Relaxed structures from a DFT study of these cases:
- (benzene)(1,3-cyclohexadiene)ruthenium adsorbed on amorphous WO3 with 4.1 OH per nm² (a model of tungsten's native oxide)
- the reaction O-H* + Ru(C6H6)(chd) → O-Ru(C6H6)(chd·H)* (Ru(C6H6)(chd) = (benzene)(1,3-cyclohexadiene)ruthenium) on amorphous WO3 with 4.1 OH per nm² (a model of tungsten's native oxide)
- the reaction O-H* + Ru(C6H6)(chd) → O-Ru(chd)(C6H6·H)* (Ru(C6H6)(chd) = (benzene)(1,3-cyclohexadiene)ruthenium) on amorphous WO3 with 4.1 OH per nm² (a model of tungsten's native oxide)
- the reaction Ru(C6H6)(chd) → C12H13Ru* + H* (by C-H scission; Ru(C6H6)(chd) = (benzene)(1,3-cyclohexadiene)ruthenium) on amorphous WO3 with 4.1 OH per nm² (a model of tungsten's native oxide)
- the reaction Ru(C6H6)(chd) → Ru(C6H6)* + chd (Ru(C6H6)(chd) = (benzene)(1,3-cyclohexadiene)ruthenium) on amorphous WO3 with 4.1 OH per nm² (a model of tungsten's native oxide)

They can include metastable forms and reference structures, such as a clean host or a free molecule. Learned potentials proposed many of the starting structures, and made any amorphous part.

A slab (C12H20O75RuW24), relaxed in r2SCAN+rVV10 with the first 41 atoms held:
132
Lattice="13 0 0 -6.5 11.2583 0 0 0 32.5" pbc="T T F"
O 9.265 6.312 6
O 4.03 7.802 6.834
O 5.083 1.396 6.901
O 6.802 7.093 6.996
W 8.525 6.497 7.505
O 9.619 2.319 7.848
W 5.19 7.299 7.954
O -4.59 11.031 8.09
O 8.461 4.839 8.161
O -3.351 7.589 8.39
W 5.209 1.922 8.495
O -0.436 8.037 8.541
O 4.078 3.421 8.591
O 6.772 2.964 8.651
O 0 2.267 8.779
O 4.562 5.848 8.786
O 1.914 5.646 9.039
W 8.707 3.062 9.056
O 5.324 8.605 9.173
O 6.236 0.538 9.312
O -2.498 9.727 9.434
O 3.776 1.086 9.534
O 7.17 6.813 9.628
W -1.751 8.041 9.59
W 3.143 4.679 9.686
W -3.952 10.958 9.659
O -5.116 9.355 10.006
O -2.032 6.262 10.066
O 8.383 1.628 10.191
O 9.856 3.882 10.182
O 2.038 3.284 10.321
W 0.402 2.379 10.408
O 1.269 0.734 10.642
W 6.707 8.163 10.662
O -0.513 4.042 10.75
W 7.045 0.512 11.014
O 11.819 1.503 11.228
O 2.555 7.682 11.188
O 1.342 10.29 11.179
O 3.686 5.254 11.291
O -0.996 8.367 11.286
O 5.695 9.829 11.344
W -1.922 4.942 11.435
O 5.259 7.29 11.644
O 5.374 0.176 11.746
O -3.508 10.392 11.774
O 9.215 5.734 12.005
O 7.713 7.864 12.214
W 5.125 11.242 12.231
O -1.006 6.11 12.447
W 3.58 7.021 12.352
O 7.212 1.688 12.51
O 3.245 1.698 12.62
O 3.471 10.96 12.727
O 10.621 3.754 12.783
W 3.872 0.149 12.933
O 0.61 2.88 12.942
W -0.736 8.16 13.171
W 8.753 6.773 13.369
O -2.737 7.712 13.385
O 0.988 8.661 13.368
O 2.406 5.974 13.502
O 3.567 8.426 13.584
O -1.388 9.7 13.661
O 6.105 11.256 13.694
O 7.24 5.852 14.087
O 4.677 5.835 14.162
O 5.281 0.915 14.252
W 6.787 1.861 14.325
O 8.595 2.871 14.302
W 2.399 9.755 14.43
O 1.424 11.245 14.404
O 6.076 3.454 14.479
O -3.758 10.935 14.49
W 0.692 3.272 14.623
W 10.129 3.677 14.64
O 9.681 5.481 14.613
O 10.904 1.775 14.741
O 2.581 3.498 14.833
O -0.625 7.145 14.823
O -0.946 4.059 14.912
H -1.407 6.581 14.948
O 8.217 8.205 14.881
W 3.098 5.308 15.144
O 3.953 10.459 15.343
H 0.48 5.857 15.379
W 6.111 5.436 15.503
O 0.402 1.778 15.561
O 1.093 5.101 15.551
W -4.672 9.83 15.603
W 11.741 0.494 15.703
O 1.819 8.993 15.859
O 6.685 10.465 16.126
O 7.177 1.742 16.207
O 4.46 4.668 16.244
H 2.324 7.552 16.223
O 2.906 6.743 16.263
O 6.147 6.892 16.372
H -3.245 6.977 16.444
H 7.806 1.082 16.516
H 7.306 3.481 16.601
O 9.95 3.595 16.588
O 7.283 4.465 16.68
O -3.741 9.688 17.017
H 10.479 2.932 17.068
O 11.308 1.02 17.276
H -1.411 5.483 17.421
C -3.229 6.701 17.488
C -2.195 5.899 18.047
H 7.774 7.342 17.969
Ru 8.99 4.869 18.178
C 8.694 6.951 18.396
H 5.381 1.795 18.458
H 7.733 1.214 18.935
C 6.04 2.531 18.9
H 4.534 4.068 18.974
C 7.366 2.211 19.15
C 5.562 3.812 19.197
C -2.387 5.518 19.41
C 8.237 3.153 19.715
H -1.699 4.774 19.807
C 6.398 4.752 19.769
C -3.993 7.404 19.805
H -3.765 8.476 19.777
C 7.748 4.443 20.049
H 6.019 5.737 20.019
H 9.219 2.841 20.054
C -2.82 6.597 20.388
H 8.114 7.301 20.427
H -1.963 7.247 20.596
H 8.296 5.061 20.744
H -3.089 6.151 21.349
